Relaxed structures from a DFT study of these cases:
- F in place of one Ti atom 2.2 Å below the TiN(100) surface
- F in place of one Ti atom 4.2 Å below the TiN(100) surface

They can include metastable forms, forms that only their symmetry keeps from distorting, and reference structures, such as a clean host or a free molecule. Many lattices were held, and may come from another functional. Learned potentials proposed many of the starting structures, and made any amorphous part.

A slab (1 F, 48 N and 47 Ti atoms), relaxed in rev-vdW-DF2 with the first 32 atoms held:
96
Lattice="8.4645 0 0 0 8.4645 0 0 0 24.1" pbc="T T F"
N 0 0 5.5
Ti 2.116 0 5.5
N 4.232 0 5.5
Ti 6.348 0 5.5
Ti 0 2.116 5.5
N 2.116 2.116 5.5
Ti 4.232 2.116 5.5
N 6.348 2.116 5.5
N 0 4.232 5.5
Ti 2.116 4.232 5.5
N 4.232 4.232 5.5
Ti 6.348 4.232 5.5
Ti 0 6.348 5.5
N 2.116 6.348 5.5
Ti 4.232 6.348 5.5
N 6.348 6.348 5.5
Ti 0 0 7.616
N 2.116 0 7.616
Ti 4.232 0 7.616
N 6.348 0 7.616
N 0 2.116 7.616
Ti 2.116 2.116 7.616
N 4.232 2.116 7.616
Ti 6.348 2.116 7.616
Ti 0 4.232 7.616
N 2.116 4.232 7.616
Ti 4.232 4.232 7.616
N 6.348 4.232 7.616
N 0 6.348 7.616
Ti 2.116 6.348 7.616
N 4.232 6.348 7.616
Ti 6.348 6.348 7.616
Ti 2.118 0.003 9.726
Ti 6.347 0.006 9.722
N 8.462 0 9.747
N 2.116 2.115 9.742
Ti 4.233 2.114 9.729
N 6.346 2.117 9.729
Ti 8.46 2.119 9.739
N 0.005 4.234 9.736
Ti 2.117 4.228 9.724
N 4.228 4.232 9.733
Ti 6.349 4.228 9.75
Ti 0.001 6.347 9.727
N 2.119 6.349 9.742
Ti 4.234 6.347 9.73
N 6.348 6.35 9.698
N 4.235 8.463 9.743
N 6.345 0.007 11.835
N 4.23 2.108 11.839
Ti 6.349 2.1 11.84
N 8.46 2.118 11.837
N 2.126 4.231 11.823
N 6.353 4.236 11.802
N 4.235 6.345 11.844
N 0.005 6.35 11.829
Ti 6.35 6.375 11.778
N 2.114 8.461 11.819
Ti 2.107 2.107 11.879
Ti 0.032 4.236 11.864
Ti 4.217 4.235 11.854
Ti 2.121 6.354 11.864
Ti 0 8.464 11.892
Ti 4.228 8.45 11.872
Ti 6.35 4.3 13.798
Ti 2.173 4.221 13.923
N 6.354 6.352 13.886
Ti 2.095 8.452 13.919
N 8.438 0.002 13.998
N 2.102 2.099 13.967
N 6.339 2.147 14.026
Ti 8.383 2.132 13.96
Ti 4.29 2.164 13.972
N 0.033 4.244 13.975
N 2.133 6.344 13.965
Ti 4.34 6.278 13.995
Ti 8.375 6.352 13.955
N 4.226 8.436 13.973
Ti 6.342 8.419 13.973
N 4.271 4.226 14.052
F 6.568 4.385 15.826
Ti 2.083 2.02 15.931
Ti 0.193 4.308 15.946
Ti 2.133 6.42 15.944
Ti 4.288 8.393 15.944
N 4.08 1.95 15.957
N 0.113 6.328 16.047
Ti 8.36 8.409 15.972
N 6.308 0.142 16.097
N 8.415 2.159 16.13
N 4.118 6.319 16.052
N 2.072 8.437 16.102
Ti 6.229 2.156 16.249
N 2.139 4.208 16.155
Ti 4.189 4.199 16.243
N 5.263 3.243 17.46

A slab (1 F, 48 N and 47 Ti atoms), relaxed in rev-vdW-DF2 with the first 32 atoms held:
96
Lattice="8.4645 0 0 0 8.4645 0 0 0 24.1" pbc="T T F"
N 0 0 5.5
Ti 2.116 0 5.5
N 4.232 0 5.5
Ti 6.348 0 5.5
Ti 0 2.116 5.5
N 2.116 2.116 5.5
Ti 4.232 2.116 5.5
N 6.348 2.116 5.5
N 0 4.232 5.5
Ti 2.116 4.232 5.5
N 4.232 4.232 5.5
Ti 6.348 4.232 5.5
Ti 0 6.348 5.5
N 2.116 6.348 5.5
Ti 4.232 6.348 5.5
N 6.348 6.348 5.5
Ti 0 0 7.616
N 2.116 0 7.616
Ti 4.232 0 7.616
N 6.348 0 7.616
N 0 2.116 7.616
Ti 2.116 2.116 7.616
N 4.232 2.116 7.616
Ti 6.348 2.116 7.616
Ti 0 4.232 7.616
N 2.116 4.232 7.616
Ti 4.232 4.232 7.616
N 6.348 4.232 7.616
N 0 6.348 7.616
Ti 2.116 6.348 7.616
N 4.232 6.348 7.616
Ti 6.348 6.348 7.616
Ti 2.117 0.001 9.733
Ti 6.348 0.007 9.732
Ti 0.001 2.117 9.733
N 2.115 2.115 9.745
Ti 4.23 2.116 9.726
N 6.349 2.116 9.74
Ti 2.116 4.23 9.726
N 4.234 4.234 9.742
Ti 6.349 4.225 9.724
N 8.462 4.234 9.74
Ti 0.007 6.348 9.732
N 2.116 6.349 9.74
Ti 4.225 6.349 9.724
N 6.349 6.349 9.702
N 4.234 8.462 9.74
N 8.463 8.463 9.729
N 6.35 0.004 11.833
N 4.236 2.115 11.824
N 8.461 2.112 11.828
N 2.115 4.236 11.824
N 6.35 4.23 11.827
N 4.23 6.35 11.827
Ti 6.349 6.349 11.781
N 0.004 6.35 11.833
N 2.113 8.461 11.828
Ti 2.115 2.115 11.891
Ti 6.349 2.117 11.858
Ti 4.237 4.237 11.88
Ti 8.459 4.24 11.874
Ti 2.118 6.349 11.858
Ti 4.24 8.459 11.874
Ti 8.456 8.456 11.85
Ti 2.081 0.013 13.94
Ti 0.013 2.081 13.94
Ti 4.214 2.115 13.937
Ti 2.115 4.214 13.937
Ti 6.35 4.326 13.95
N 6.354 6.354 13.899
N 2.112 2.112 13.986
N 6.346 2.118 13.963
N 4.24 4.239 13.98
N 8.459 4.24 13.982
N 2.118 6.346 13.963
Ti 4.326 6.35 13.95
Ti 8.381 6.38 13.955
Ti 6.38 8.381 13.956
N 4.24 8.459 13.982
N 8.459 8.459 14.012
Ti 6.347 2.121 15.93
Ti 4.294 4.293 15.948
Ti 8.397 4.292 15.945
Ti 2.122 6.346 15.93
Ti 4.292 8.397 15.945
N 6.333 0.104 16.023
Ti 2.103 2.104 15.959
N 6.352 4.136 16.035
N 0.103 6.333 16.023
N 4.135 6.352 16.035
N 4.238 2.117 16.093
N 8.455 2.131 16.067
N 2.116 4.238 16.093
N 2.13 8.455 16.067
Ti 8.358 8.356 16.248
F 8.411 8.411 18.076

A slab (1 F, 48 N and 47 Ti atoms), relaxed in rev-vdW-DF2 with the first 32 atoms held:
96
Lattice="8.4645 0 0 0 8.4645 0 0 0 24.1" pbc="T T F"
N 0 0 5.5
Ti 2.116 0 5.5
N 4.232 0 5.5
Ti 6.348 0 5.5
Ti 0 2.116 5.5
N 2.116 2.116 5.5
Ti 4.232 2.116 5.5
N 6.348 2.116 5.5
N 0 4.232 5.5
Ti 2.116 4.232 5.5
N 4.232 4.232 5.5
Ti 6.348 4.232 5.5
Ti 0 6.348 5.5
N 2.116 6.348 5.5
Ti 4.232 6.348 5.5
N 6.348 6.348 5.5
Ti 0 0 7.616
N 2.116 0 7.616
Ti 4.232 0 7.616
N 6.348 0 7.616
N 0 2.116 7.616
Ti 2.116 2.116 7.616
N 4.232 2.116 7.616
Ti 6.348 2.116 7.616
Ti 0 4.232 7.616
N 2.116 4.232 7.616
Ti 4.232 4.232 7.616
N 6.348 4.232 7.616
N 0 6.348 7.616
Ti 2.116 6.348 7.616
N 4.232 6.348 7.616
Ti 6.348 6.348 7.616
Ti 2.121 0.005 9.727
N 4.229 0.004 9.737
Ti 6.339 0.006 9.735
N 8.463 0.002 9.739
Ti -0.001 2.114 9.745
N 2.12 2.113 9.737
Ti 4.234 2.118 9.691
N 6.346 2.116 9.737
N 0.001 4.229 9.745
Ti 2.122 4.223 9.735
N 4.232 4.23 9.737
Ti 6.345 4.229 9.727
Ti 0 6.349 9.735
N 2.118 6.347 9.739
Ti 4.23 6.348 9.745
N 6.345 6.349 9.745
N 6.34 0.007 11.826
N 0.007 2.111 11.818
N 4.237 2.121 11.765
N 2.123 4.224 11.826
N 6.348 4.231 11.815
N 8.461 6.344 11.804
N 4.227 6.356 11.818
N 2.113 8.462 11.826
Ti 4.232 0.052 11.885
Ti 2.168 2.116 11.885
Ti 6.306 2.118 11.9
Ti 0.004 4.229 11.878
Ti 4.234 4.19 11.9
Ti 2.114 6.338 11.864
Ti 6.345 6.352 11.878
Ti 8.454 8.462 11.864
Ti 2.197 0.081 13.935
Ti 6.234 0.055 13.926
Ti 0.036 2.101 13.893
Ti 2.171 4.117 13.926
Ti 6.315 4.199 13.911
N 2.099 6.329 13.941
Ti 8.447 6.331 13.89
Ti 4.218 6.384 13.893
N 8.445 8.448 13.941
N 2.11 2.096 14.017
N 6.41 2.122 13.956
N 0.015 4.213 13.972
N 4.239 4.294 13.956
N 6.329 6.363 13.972
N 4.212 8.458 14.017
F 4.436 2.32 15.708
Ti 6.497 2.119 15.888
Ti 0.005 4.235 15.933
Ti 4.235 4.381 15.888
Ti 2.048 6.312 15.897
Ti 6.351 6.354 15.933
N 1.959 8.307 15.918
Ti 8.428 8.397 15.897
N 6.296 0.046 16.092
N 0.019 2.082 16.124
N 2.162 4.179 16.092
N 6.337 4.221 16.098
N 8.435 6.318 16.101
N 4.199 6.367 16.124
Ti 2.099 2.007 16.155
Ti 4.123 8.447 16.155
N 3.236 1.12 17.377

A slab (1 F, 48 N and 47 Ti atoms), relaxed in rev-vdW-DF2 with the first 32 atoms held:
96
Lattice="8.4645 0 0 0 8.4645 0 0 0 24.1" pbc="T T F"
N 0 0 5.5
Ti 2.116 0 5.5
N 4.232 0 5.5
Ti 6.348 0 5.5
Ti 0 2.116 5.5
N 2.116 2.116 5.5
Ti 4.232 2.116 5.5
N 6.348 2.116 5.5
N 0 4.232 5.5
Ti 2.116 4.232 5.5
N 4.232 4.232 5.5
Ti 6.348 4.232 5.5
Ti 0 6.348 5.5
N 2.116 6.348 5.5
Ti 4.232 6.348 5.5
N 6.348 6.348 5.5
Ti 0 0 7.616
N 2.116 0 7.616
Ti 4.232 0 7.616
N 6.348 0 7.616
N 0 2.116 7.616
Ti 2.116 2.116 7.616
N 4.232 2.116 7.616
Ti 6.348 2.116 7.616
Ti 0 4.232 7.616
N 2.116 4.232 7.616
Ti 4.232 4.232 7.616
N 6.348 4.232 7.616
N 0 6.348 7.616
Ti 2.116 6.348 7.616
N 4.232 6.348 7.616
Ti 6.348 6.348 7.616
N 0 0.004 9.742
N 4.232 0.002 9.739
Ti 0 2.116 9.739
N 2.119 2.116 9.739
Ti 4.232 2.117 9.681
N 6.346 2.116 9.739
N 0 4.229 9.742
Ti 2.115 4.234 9.729
N 4.232 4.23 9.739
Ti 6.35 4.234 9.73
Ti 0 6.349 9.744
N 2.12 6.348 9.742
Ti 4.232 6.348 9.737
N 6.345 6.348 9.742
Ti 2.115 8.463 9.73
Ti 6.349 8.463 9.73
N 2.12 0.003 11.816
N 6.345 0.003 11.817
N 0 2.116 11.82
N 4.232 2.116 11.775
N 2.12 4.229 11.816
N 6.345 4.229 11.816
N 0 6.348 11.824
N 4.232 6.348 11.82
Ti 0 0.014 11.877
Ti 4.232 0.066 11.887
Ti 2.179 2.116 11.887
Ti 6.286 2.116 11.887
Ti 0 4.218 11.877
Ti 4.232 4.167 11.887
Ti 2.131 6.348 11.877
Ti 6.334 6.348 11.877
Ti 2.147 0.026 13.912
Ti 6.317 0.026 13.912
Ti 0 2.116 13.912
Ti 2.146 4.207 13.911
Ti 6.318 4.206 13.911
Ti 0 6.349 13.93
Ti 4.232 6.348 13.916
N 0 0.007 13.976
N 2.029 2.116 13.958
N 6.434 2.116 13.959
N 0 4.225 13.975
N 4.232 4.316 13.956
N 2.123 6.348 13.976
N 6.342 6.348 13.976
N 4.232 8.381 13.957
F 4.231 2.119 14.812
Ti 0 0.051 15.94
Ti 0 4.18 15.939
Ti 2.175 6.347 15.941
Ti 6.289 6.347 15.941
Ti 4.232 0.187 15.956
Ti 2.277 2.116 15.95
Ti 6.187 2.116 15.951
Ti 4.232 4.046 15.953
N 2.125 0.009 16.063
N 6.339 0.009 16.063
N 0 2.116 16.097
N 2.126 4.224 16.061
N 6.34 4.223 16.062
N 0 6.348 16.094
N 4.232 6.346 16.096
N 4.232 2.113 16.954

A slab (1 F, 48 N and 47 Ti atoms), relaxed in rev-vdW-DF2 with the first 32 atoms held:
96
Lattice="8.4645 0 0 0 8.4645 0 0 0 24.1" pbc="T T F"
N 0 0 5.5
Ti 2.116 0 5.5
N 4.232 0 5.5
Ti 6.348 0 5.5
Ti 0 2.116 5.5
N 2.116 2.116 5.5
Ti 4.232 2.116 5.5
N 6.348 2.116 5.5
N 0 4.232 5.5
Ti 2.116 4.232 5.5
N 4.232 4.232 5.5
Ti 6.348 4.232 5.5
Ti 0 6.348 5.5
N 2.116 6.348 5.5
Ti 4.232 6.348 5.5
N 6.348 6.348 5.5
Ti 0 0 7.616
N 2.116 0 7.616
Ti 4.232 0 7.616
N 6.348 0 7.616
N 0 2.116 7.616
Ti 2.116 2.116 7.616
N 4.232 2.116 7.616
Ti 6.348 2.116 7.616
Ti 0 4.232 7.616
N 2.116 4.232 7.616
Ti 4.232 4.232 7.616
N 6.348 4.232 7.616
N 0 6.348 7.616
Ti 2.116 6.348 7.616
N 4.232 6.348 7.616
Ti 6.348 6.348 7.616
N 8.452 0.002 9.737
N 2.105 2.143 9.725
Ti 4.219 2.101 9.742
N 6.337 2.105 9.739
Ti 8.456 2.124 9.732
N 4.235 4.22 9.737
Ti 6.356 4.223 9.732
Ti 4.2 6.334 9.74
N 6.376 6.338 9.725
N 2.129 6.361 9.684
Ti 2.101 8.432 9.74
N 4.215 8.447 9.738
Ti 6.334 8.451 9.742
N 0.007 4.239 9.751
Ti 2.118 4.294 9.786
Ti 0.062 6.35 9.786
N 2.013 0.257 11.722
N 4.49 6.245 11.722
N 4.207 2.069 11.813
N 8.433 2.126 11.816
N 2.117 4.223 11.835
N 6.358 4.201 11.816
N 8.456 6.349 11.835
Ti 4.101 8.333 11.847
N 6.301 8.439 11.813
Ti 6.33 2.098 11.872
Ti 2.082 2.175 11.868
Ti 4.191 4.247 11.864
Ti 0.047 4.279 11.896
Ti 6.407 6.314 11.868
Ti 0.015 8.424 11.864
F 2.604 6.837 12.5
Ti 4.184 2.082 13.898
Ti 8.424 2.065 13.914
Ti 2.073 4.217 13.941
Ti 6.297 4.192 13.914
Ti 4.059 6.279 13.856
Ti 8.449 6.305 13.941
Ti 2.046 8.291 13.856
N 4.168 8.4 13.944
Ti 6.314 8.416 13.898
N 2.07 2.04 13.99
N 6.303 2.071 13.965
N 4.179 4.195 13.971
N 8.423 4.191 14.006
N 6.272 6.302 13.99
N 8.428 8.412 13.971
N 1.98 6.213 14.419
Ti 6.287 2.055 15.934
Ti 4.167 8.4 15.923
Ti 2.069 2.06 15.951
Ti 4.188 4.177 15.952
Ti 8.387 4.155 15.98
Ti 6.292 6.302 15.951
Ti 8.41 8.42 15.952
N 4.176 2.047 16.093
N 8.406 2.051 16.117
N 6.284 4.174 16.117
N 4.188 6.292 16.118
N 2.06 8.42 16.119
N 6.279 8.408 16.094
N 2.059 4.141 16.195
Ti 2.021 6.254 16.23
N 8.373 6.291 16.195
